Relaxed crystal structures

BaCa2Br6 (P-31m), relaxed in r2SCAN0:
{"group": "P-31m", "cell": {"a": 7.441, "c": 6.926}, "sites": [["Ba", "1a", 0, 0, 0], ["Ca", "2d", "1/3", "2/3", 0.5], ["Br", "6k", 0.3591, 0, 0.2646]]}

Ba7Ca16GeBr48 (P31m), relaxed in r2SCAN0:
{"group": "P31m", "cell": {"a": 14.865, "c": 13.63}, "sites": [["Ge", "1a", 0, 0, 0.0237], ["Ba", "1a", 0, 0, 0.5057], ["Ba", "3c", 0.5004, 0, -0.0012], ["Ba", "3c", 0.4981, 0, 0.5029], ["Ca", "2b", "1/3", "2/3", 0.2485], ["Ca", "2b", "1/3", "2/3", 0.75], ["Ca", "6d", 0.1676, 0.3305, 0.2474], ["Ca", "6d", 0.1651, 0.3279, 0.7573], ["Br", "3c", 0.154, 0, 0.1283], ["Br", "3c", 0.6817, 0, 0.1271], ["Br", "6d", 0.1796, 0.4971, 0.13], ["Br", "3c", 0.1835, 0, 0.6301], ["Br", "3c", 0.6785, 0, 0.6365], ["Br", "6d", 0.1792, 0.4965, 0.6344], ["Br", "3c", 0.8196, 0, 0.3708], ["Br", "3c", 0.3197, 0, 0.3607], ["Br", "6d", 0.8228, 0.5011, 0.3657], ["Br", "3c", 0.8317, 0, 0.8746], ["Br", "3c", 0.3187, 0, 0.8747], ["Br", "6d", 0.8186, 0.4999, 0.8714]]}

Ba7Ca16BeBr48 (P31m), relaxed in r2SCAN0:
{"group": "P31m", "cell": {"a": 14.846, "c": 13.811}, "sites": [["Be", "1a", 0, 0, 0.1456], ["Ba", "1a", 0, 0, 0.5181], ["Ba", "3c", 0.5019, 0, -0.002], ["Ba", "3c", 0.4962, 0, 0.5068], ["Ca", "2b", "1/3", "2/3", 0.2466], ["Ca", "2b", "1/3", "2/3", 0.7496], ["Ca", "6d", 0.1716, 0.3337, 0.2547], ["Ca", "6d", 0.1672, 0.3293, 0.756], ["Br", "3c", 0.1417, 0, 0.14], ["Br", "3c", 0.6814, 0, 0.1331], ["Br", "6d", 0.1777, 0.494, 0.1325], ["Br", "3c", 0.1883, 0, 0.6284], ["Br", "3c", 0.6783, 0, 0.6317], ["Br", "6d", 0.182, 0.4977, 0.6329], ["Br", "3c", 0.8236, 0, 0.3726], ["Br", "3c", 0.32, 0, 0.361], ["Br", "6d", 0.8232, 0.4975, 0.3664], ["Br", "3c", 0.8208, 0, 0.8688], ["Br", "3c", 0.3224, 0, 0.8709], ["Br", "6d", 0.8184, 0.4979, 0.8703]]}

Ba7Ca16BeBr48 (P31m), relaxed in r2SCAN:
{"group": "P31m", "cell": {"a": 14.849, "c": 13.834}, "sites": [["Be", "1a", 0, 0, 0.1454], ["Ba", "1a", 0, 0, 0.5181], ["Ba", "3c", 0.5018, 0, -0.002], ["Ba", "3c", 0.4962, 0, 0.507], ["Ca", "2b", "1/3", "2/3", 0.2468], ["Ca", "2b", "1/3", "2/3", 0.7498], ["Ca", "6d", 0.1716, 0.3337, 0.2547], ["Ca", "6d", 0.1671, 0.3291, 0.7562], ["Br", "3c", 0.1422, 0, 0.1395], ["Br", "3c", 0.6815, 0, 0.1328], ["Br", "6d", 0.1779, 0.494, 0.1323], ["Br", "3c", 0.1885, 0, 0.6283], ["Br", "3c", 0.6785, 0, 0.6316], ["Br", "6d", 0.1821, 0.4978, 0.6329], ["Br", "3c", 0.8232, 0, 0.373], ["Br", "3c", 0.3199, 0, 0.3612], ["Br", "6d", 0.823, 0.4976, 0.3668], ["Br", "3c", 0.8215, 0, 0.8688], ["Br", "3c", 0.3218, 0, 0.8715], ["Br", "6d", 0.8184, 0.498, 0.8706]]}

Ba7Ca16HgBr48 (P31m), relaxed in r2SCAN0:
{"group": "P31m", "cell": {"a": 14.886, "c": 13.755}, "sites": [["Hg", "1a", 0, 0, 0.1355], ["Ba", "1a", 0, 0, 0.5184], ["Ba", "3c", 0.5024, 0, -0.0015], ["Ba", "3c", 0.497, 0, 0.5077], ["Ca", "2b", "1/3", "2/3", 0.2501], ["Ca", "2b", "1/3", "2/3", 0.7496], ["Ca", "6d", 0.1697, 0.3352, 0.2527], ["Ca", "6d", 0.167, 0.3292, 0.7557], ["Br", "3c", 0.1726, 0, 0.1246], ["Br", "3c", 0.6809, 0, 0.1337], ["Br", "6d", 0.1786, 0.4977, 0.1328], ["Br", "3c", 0.1882, 0, 0.628], ["Br", "3c", 0.6817, 0, 0.6289], ["Br", "6d", 0.1822, 0.4978, 0.6326], ["Br", "3c", 0.8361, 0, 0.3572], ["Br", "3c", 0.3212, 0, 0.3638], ["Br", "6d", 0.8233, 0.4994, 0.3682], ["Br", "3c", 0.8215, 0, 0.8691], ["Br", "3c", 0.3239, 0, 0.8692], ["Br", "6d", 0.8192, 0.4984, 0.8695]]}

Ba7Ca16CuBr48 (Cm), relaxed in r2SCAN0:
{"group": "Cm", "cell": {"a": 14.784, "b": 25.841, "c": 13.825, "beta": 89.63}, "sites": [["Cu", "2a", 0.9722, 0, 0.1958], ["Ba", "2a", 0.0118, 0, 0.5256], ["Ba", "2a", 0.5054, 0, 0.999], ["Ba", "4b", 0.7499, 0.2509, 0.9963], ["Ba", "2a", 0.4929, 0, 0.5048], ["Ba", "4b", 0.7517, 0.2508, 0.5059], ["Ca", "4b", -0.0032, 0.3362, 0.2494], ["Ca", "4b", 0.0019, 0.332, 0.7485], ["Ca", "4b", 0.0017, 0.1703, 0.2586], ["Ca", "4b", 0.7509, 0.0859, 0.2425], ["Ca", "4b", 0.2417, 0.0836, 0.2516], ["Ca", "4b", 0.0024, 0.1637, 0.7561], ["Ca", "4b", 0.751, 0.0807, 0.7505], ["Ca", "4b", 0.2493, 0.0837, 0.7587], ["Br", "2a", 0.1302, 0, 0.1505], ["Br", "4b", 0.9274, 0.0843, 0.1374], ["Br", "2a", 0.6887, 0, 0.1301], ["Br", "4b", 0.6598, 0.3369, 0.1385], ["Br", "4b", 0.9263, 0.2499, 0.1375], ["Br", "4b", 0.6578, 0.1592, 0.127], ["Br", "4b", 0.4033, 0.087, 0.1329], ["Br", "2a", 0.1995, 0, 0.6289], ["Br", "4b", 0.9081, 0.0935, 0.6256], ["Br", "2a", 0.682, 0, 0.6209], ["Br", "4b", 0.662, 0.3411, 0.6322], ["Br", "4b", 0.9325, 0.2478, 0.6338], ["Br", "4b", 0.6619, 0.159, 0.6301], ["Br", "4b", 0.4099, 0.0922, 0.6326], ["Br", "2a", 0.8634, 0, 0.333], ["Br", "4b", 0.0837, 0.0901, 0.3753], ["Br", "2a", 0.3156, 0, 0.3618], ["Br", "4b", 0.8353, 0.1604, 0.3652], ["Br", "4b", 0.5709, 0.2453, 0.3702], ["Br", "4b", 0.3367, 0.158, 0.3692], ["Br", "4b", 0.091, 0.4153, 0.3611], ["Br", "2a", 0.8191, 0, 0.8626], ["Br", "4b", 0.0898, 0.0888, 0.8675], ["Br", "2a", 0.3258, 0, 0.872], ["Br", "4b", 0.8364, 0.1601, 0.8685], ["Br", "4b", 0.5692, 0.25, 0.87], ["Br", "4b", 0.3439, 0.1603, 0.8713], ["Br", "4b", 0.0878, 0.4099, 0.8659]]}

Ba7Ca16HgBr48 (P31m), no spin, relaxed in r2SCAN0:
{"group": "P31m", "cell": {"a": 14.886, "c": 13.755}, "sites": [["Ba", "1a", 0, 0, 0], ["Ba", "3c", 0.497, 0, 0.0107], ["Ba", "3c", 0.5024, 0, 0.5199], ["Ca", "2b", "1/3", "2/3", 0.2683], ["Ca", "2b", "1/3", "2/3", 0.7688], ["Ca", "6d", 0.1622, 0.833, 0.7627], ["Ca", "6d", 0.1655, 0.8303, 0.2657], ["Hg", "1a", 0, 0, 0.3829], ["Br", "3c", 0.1726, 0, 0.3938], ["Br", "3c", 0.1882, 0, 0.8904], ["Br", "3c", 0.3212, 0, 0.1546], ["Br", "3c", 0.3239, 0, 0.6492], ["Br", "3c", 0.6809, 0, 0.3847], ["Br", "3c", 0.6817, 0, 0.8895], ["Br", "3c", 0.8215, 0, 0.6493], ["Br", "3c", 0.8361, 0, 0.1612], ["Br", "6d", 0.1767, 0.6762, 0.1502], ["Br", "6d", 0.1786, 0.4977, 0.3856], ["Br", "6d", 0.1808, 0.6792, 0.6489], ["Br", "6d", 0.1822, 0.4978, 0.8858]]}

Ba7Ca16CdBr48 (P31m), relaxed in r2SCAN0:
{"group": "P31m", "cell": {"a": 14.868, "c": 13.796}, "sites": [["Cd", "1a", 0, 0, 0.2212], ["Ba", "1a", 0, 0, 0.5391], ["Ba", "3c", 0.5019, 0, -0.001], ["Ba", "3c", 0.4983, 0, 0.5067], ["Ca", "2b", "1/3", "2/3", 0.2532], ["Ca", "2b", "1/3", "2/3", 0.7507], ["Ca", "6d", 0.1656, 0.3335, 0.2491], ["Ca", "6d", 0.1672, 0.3306, 0.7539], ["Br", "3c", 0.1636, 0, 0.1352], ["Br", "3c", 0.68, 0, 0.1365], ["Br", "6d", 0.1793, 0.4998, 0.1332], ["Br", "3c", 0.1964, 0, 0.6226], ["Br", "3c", 0.6844, 0, 0.6249], ["Br", "6d", 0.1823, 0.4999, 0.6326], ["Br", "3c", 0.8467, 0, 0.3574], ["Br", "3c", 0.3228, 0, 0.3644], ["Br", "6d", 0.8233, 0.5032, 0.3684], ["Br", "3c", 0.8262, 0, 0.8595], ["Br", "3c", 0.3241, 0, 0.8683], ["Br", "6d", 0.8201, 0.4993, 0.8692]]}

Ba7Ca16HgBr48 (Cm), relaxed in r2SCAN0:
{"group": "Cm", "cell": {"a": 14.889, "b": 25.783, "c": 13.777, "beta": 90.02}, "sites": [["Hg", "2a", 0.1123, 0, 0.9618], ["Ba", "2a", 0.0003, 0, 0.4952], ["Ba", "2a", 0.5057, 0, 0.0022], ["Ba", "4b", 0.7507, 0.248, 0.001], ["Ba", "2a", 0.5022, 0, 0.4924], ["Ba", "4b", 0.7469, 0.2493, 0.4991], ["Ca", "4b", 0.0015, 0.3343, 0.2499], ["Ca", "4b", 0.0028, 0.3331, 0.7507], ["Ca", "4b", -0.0028, 0.1659, 0.2452], ["Ca", "4b", 0.7574, 0.0834, 0.2457], ["Ca", "4b", 0.2491, 0.0865, 0.253], ["Ca", "4b", -0.0055, 0.1675, 0.7454], ["Ca", "4b", 0.752, 0.0801, 0.7537], ["Ca", "4b", 0.2537, 0.0844, 0.7498], ["Br", "2a", 0.1559, 0, 0.1435], ["Br", "4b", 0.9135, 0.0902, 0.1314], ["Br", "2a", 0.6783, 0, 0.135], ["Br", "4b", 0.6625, 0.3386, 0.1319], ["Br", "4b", 0.9303, 0.2523, 0.1304], ["Br", "4b", 0.659, 0.1588, 0.1297], ["Br", "4b", 0.4077, 0.0876, 0.134], ["Br", "2a", 0.1748, 0, 0.6422], ["Br", "4b", 0.9112, 0.0889, 0.6309], ["Br", "2a", 0.6751, 0, 0.6323], ["Br", "4b", 0.6596, 0.3402, 0.6368], ["Br", "4b", 0.9296, 0.2517, 0.6293], ["Br", "4b", 0.6629, 0.1597, 0.6348], ["Br", "4b", 0.4138, 0.0867, 0.6366], ["Br", "2a", 0.8188, 0, 0.371], ["Br", "4b", 0.0914, 0.093, 0.3722], ["Br", "2a", 0.3143, 0, 0.3665], ["Br", "4b", 0.8398, 0.1617, 0.3684], ["Br", "4b", 0.5704, 0.2503, 0.365], ["Br", "4b", 0.3429, 0.1596, 0.3723], ["Br", "4b", 0.0942, 0.4096, 0.3669], ["Br", "2a", 0.825, 0, 0.8664], ["Br", "4b", 0.0937, 0.0891, 0.8796], ["Br", "2a", 0.3098, 0, 0.8811], ["Br", "4b", 0.8398, 0.1609, 0.8655], ["Br", "4b", 0.5709, 0.2526, 0.8662], ["Br", "4b", 0.3412, 0.1606, 0.8686], ["Br", "4b", 0.0898, 0.4093, 0.8704]]}

Ba7Ca16CdBr48 (Cm), relaxed in r2SCAN0:
{"group": "Cm", "cell": {"a": 14.891, "b": 25.77, "c": 13.805, "beta": 89.95}, "sites": [["Cd", "2a", 0.1332, 0, 0.9579], ["Ba", "2a", -0.0007, 0, 0.4958], ["Ba", "2a", 0.508, 0, 0.0038], ["Ba", "4b", 0.7506, 0.2484, 0.0011], ["Ba", "2a", 0.5035, 0, 0.4924], ["Ba", "4b", 0.7475, 0.2485, 0.4984], ["Ca", "4b", 0.0016, 0.334, 0.2496], ["Ca", "4b", 0.0019, 0.3328, 0.7503], ["Ca", "4b", -0.0019, 0.1656, 0.2446], ["Ca", "4b", 0.7578, 0.0837, 0.2461], ["Ca", "4b", 0.2498, 0.086, 0.2535], ["Ca", "4b", -0.005, 0.167, 0.7473], ["Ca", "4b", 0.7511, 0.0802, 0.754], ["Ca", "4b", 0.2516, 0.0859, 0.7455], ["Br", "2a", 0.1601, 0, 0.1421], ["Br", "4b", 0.9131, 0.0904, 0.1314], ["Br", "2a", 0.6788, 0, 0.1363], ["Br", "4b", 0.6632, 0.3395, 0.1312], ["Br", "4b", 0.9303, 0.252, 0.1305], ["Br", "4b", 0.6593, 0.1589, 0.1297], ["Br", "4b", 0.4082, 0.0876, 0.1335], ["Br", "2a", 0.1771, 0, 0.6385], ["Br", "4b", 0.911, 0.0888, 0.6323], ["Br", "2a", 0.6757, 0, 0.6319], ["Br", "4b", 0.6578, 0.3393, 0.6335], ["Br", "4b", 0.9287, 0.2511, 0.6306], ["Br", "4b", 0.6622, 0.1596, 0.6348], ["Br", "4b", 0.4138, 0.0866, 0.6364], ["Br", "2a", 0.8184, 0, 0.3711], ["Br", "4b", 0.0915, 0.0922, 0.3711], ["Br", "2a", 0.3167, 0, 0.3669], ["Br", "4b", 0.8413, 0.1612, 0.3689], ["Br", "4b", 0.5713, 0.2506, 0.364], ["Br", "4b", 0.3429, 0.16, 0.3716], ["Br", "4b", 0.0943, 0.4092, 0.3667], ["Br", "2a", 0.8199, 0, 0.8683], ["Br", "4b", 0.0931, 0.0874, 0.8743], ["Br", "2a", 0.3074, 0, 0.8804], ["Br", "4b", 0.8389, 0.161, 0.8657], ["Br", "4b", 0.5709, 0.2522, 0.8664], ["Br", "4b", 0.3397, 0.1602, 0.8673], ["Br", "4b", 0.0879, 0.4094, 0.8697]]}

Ba7Ca16HgBr48 (P3), relaxed in r2SCAN0:
{"group": "P3", "cell": {"a": 14.831, "c": 13.669}, "sites": [["Ca", "1a", 0, 0, 0], ["Ba", "1a", 0, 0, 0.4978], ["Ba", "3d", 0.4993, -0.0012, 0.0002], ["Ba", "3d", 0.4993, -0.0009, 0.4992], ["Hg", "1b", "1/3", "2/3", 0.2511], ["Ca", "1c", "2/3", "1/3", 0.2485], ["Ca", "1b", "1/3", "2/3", 0.7503], ["Ca", "1c", "2/3", "1/3", 0.7502], ["Ca", "3d", 0.1661, 0.3327, 0.2445], ["Ca", "3d", 0.3289, 0.1652, 0.245], ["Ca", "3d", 0.1642, 0.3289, 0.7542], ["Ca", "3d", 0.3296, 0.1647, 0.7543], ["Br", "3d", 0.1638, -0.001, 0.1275], ["Br", "3d", 0.6816, -0.0006, 0.1259], ["Br", "3d", 0.1841, 0.505, 0.1311], ["Br", "3d", 0.4982, 0.1801, 0.129], ["Br", "3d", 0.1809, 0.0003, 0.6299], ["Br", "3d", 0.679, -0.0001, 0.6365], ["Br", "3d", 0.1783, 0.4974, 0.634], ["Br", "3d", 0.4976, 0.1778, 0.6338], ["Br", "3d", 0.8154, -0.0021, 0.3697], ["Br", "3d", 0.3203, 0.0003, 0.3627], ["Br", "3d", 0.8224, 0.5022, 0.3648], ["Br", "3d", 0.4969, 0.8177, 0.3643], ["Br", "3d", 0.8363, 0.0002, 0.8725], ["Br", "3d", 0.3185, 0.0001, 0.8732], ["Br", "3d", 0.8204, 0.5011, 0.8699], ["Br", "3d", 0.5016, 0.8193, 0.8702]]}

Ba7Ca16HgBr48 (P-31m), relaxed in r2SCAN0:
{"group": "P-31m", "cell": {"a": 14.866, "c": 13.558}, "sites": [["Ba", "1a", 0, 0, 0], ["Ba", "3f", 0.5, 0, 0], ["Ba", "3g", 0.5, 0, 0.5], ["Ca", "4h", "1/3", "2/3", 0.2504], ["Ca", "12l", 0.1634, 0.3278, 0.2569], ["Hg", "1b", 0, 0, 0.5], ["Br", "6k", 0.1587, 0, 0.6239], ["Br", "6k", 0.1821, 0, 0.1297], ["Br", "6k", 0.3177, 0, 0.376], ["Br", "6k", 0.3204, 0, 0.8607], ["Br", "12l", 0.1776, 0.4966, 0.1349], ["Br", "12l", 0.1808, 0.4986, 0.6287]]}

Ba7Ca16BeBr48 (Cm), relaxed in r2SCAN0:
{"group": "Im", "cell": {"a": 14.83, "b": 25.716, "c": 13.815, "beta": 89.87}, "sites": [["Be", "2a", 0.0007, 0, 0.1427], ["Ba", "2a", 0.0009, 0, 0.5193], ["Ba", "2a", 0.505, 0, 0.9955], ["Ba", "2a", 0.4926, 0, 0.5076], ["Ba", "4b", 0.7477, 0.2514, 0.0025], ["Ba", "4b", 0.7519, 0.2474, 0.5016], ["Ca", "4b", 0.5009, 0.1651, 0.2474], ["Ca", "4b", 0.4978, 0.1691, 0.7475], ["Ca", "4b", 0.005, 0.1648, 0.2512], ["Ca", "4b", 0.7479, 0.0805, 0.2551], ["Ca", "4b", 0.2485, 0.0851, 0.251], ["Ca", "4b", 0.0011, 0.1659, 0.7572], ["Ca", "4b", 0.749, 0.0818, 0.7558], ["Ca", "4b", 0.2446, 0.084, 0.7581], ["Br", "2a", 0.1425, 0, 0.1353], ["Br", "4b", 0.9291, 0.0706, 0.1368], ["Br", "2a", 0.6822, 0, 0.1328], ["Br", "4b", 0.1618, 0.1602, 0.1312], ["Br", "4b", 0.9307, 0.2446, 0.1302], ["Br", "4b", 0.6652, 0.1567, 0.1321], ["Br", "4b", 0.4069, 0.0874, 0.1309], ["Br", "2a", 0.1891, 0, 0.6303], ["Br", "4b", 0.905, 0.0941, 0.6303], ["Br", "2a", 0.6747, 0, 0.633], ["Br", "4b", 0.1575, 0.1589, 0.6309], ["Br", "4b", 0.9324, 0.2505, 0.633], ["Br", "4b", 0.6586, 0.1593, 0.6324], ["Br", "4b", 0.4051, 0.0928, 0.6329], ["Br", "2a", 0.826, 0, 0.3724], ["Br", "4b", 0.0884, 0.0864, 0.3692], ["Br", "2a", 0.3191, 0, 0.3598], ["Br", "4b", 0.8415, 0.1585, 0.3611], ["Br", "4b", 0.5738, 0.2467, 0.3666], ["Br", "4b", 0.34, 0.1599, 0.3672], ["Br", "4b", 0.5866, 0.0868, 0.3675], ["Br", "2a", 0.8131, 0, 0.8706], ["Br", "4b", 0.0875, 0.0904, 0.87], ["Br", "2a", 0.323, 0, 0.8711], ["Br", "4b", 0.8361, 0.1627, 0.8698], ["Br", "4b", 0.5701, 0.252, 0.8674], ["Br", "4b", 0.3388, 0.1638, 0.8671], ["Br", "4b", 0.5854, 0.0937, 0.8694]]}
